Relaxed crystal structures

Cs2RbScF6 (Fm-3m), relaxed in r2SCAN:
{"group": "Fm-3m", "cell": {"a": 9.371}, "sites": [["Cs", "8c", 0.25, 0.25, 0.25], ["Rb", "4a", 0, 0, 0], ["Sc", "4b", 0.5, 0.5, 0.5], ["F", "24e", 0.2847, 0, 0]]}

Fr2RbScF6 (Fm-3m), relaxed in r2SCAN:
{"group": "Fm-3m", "cell": {"a": 9.443}, "sites": [["Fr", "8c", 0.25, 0.25, 0.25], ["Rb", "4a", 0, 0, 0], ["Sc", "4b", 0.5, 0.5, 0.5], ["F", "24e", 0.2858, 0, 0]]}

Fr2CsScF6 (Fm-3m), relaxed in r2SCAN:
{"group": "Fm-3m", "cell": {"a": 9.683}, "sites": [["Fr", "8c", 0.25, 0.25, 0.25], ["Cs", "4a", 0, 0, 0], ["Sc", "4b", 0.5, 0.5, 0.5], ["F", "24e", 0.2914, 0, 0]]}

Fr3ScF6 (Fm-3m), relaxed in r2SCAN:
{"group": "Fm-3m", "cell": {"a": 9.787}, "sites": [["Fr", "8c", 0.25, 0.25, 0.25], ["Fr", "4a", 0, 0, 0], ["Sc", "4b", 0.5, 0.5, 0.5], ["F", "24e", 0.2937, 0, 0]]}

KScIn2F6 (Fm-3m), relaxed in r2SCAN:
{"group": "Fm-3m", "cell": {"a": 9.006}, "sites": [["In", "8c", 0.25, 0.25, 0.25], ["K", "4a", 0, 0, 0], ["Sc", "4b", 0.5, 0.5, 0.5], ["F", "24e", 0.2769, 0, 0]]}

Rb2KScF6 (Fm-3m), relaxed in r2SCAN:
{"group": "Fm-3m", "cell": {"a": 9.022}, "sites": [["Rb", "8c", 0.25, 0.25, 0.25], ["K", "4a", 0, 0, 0], ["Sc", "4b", 0.5, 0.5, 0.5], ["F", "24e", 0.2771, 0, 0]]}

KTl2ScF6 (Fm-3m), relaxed in r2SCAN:
{"group": "Fm-3m", "cell": {"a": 9}, "sites": [["Tl", "8c", 0.25, 0.25, 0.25], ["K", "4a", 0, 0, 0], ["Sc", "4b", 0.5, 0.5, 0.5], ["F", "24e", 0.2768, 0, 0]]}

Rb2ScInF6 (Fm-3m), relaxed in r2SCAN:
{"group": "Fm-3m", "cell": {"a": 9.173}, "sites": [["Rb", "8c", 0.25, 0.25, 0.25], ["In", "4a", 0, 0, 0], ["Sc", "4b", 0.5, 0.5, 0.5], ["F", "24e", 0.2805, 0, 0]]}
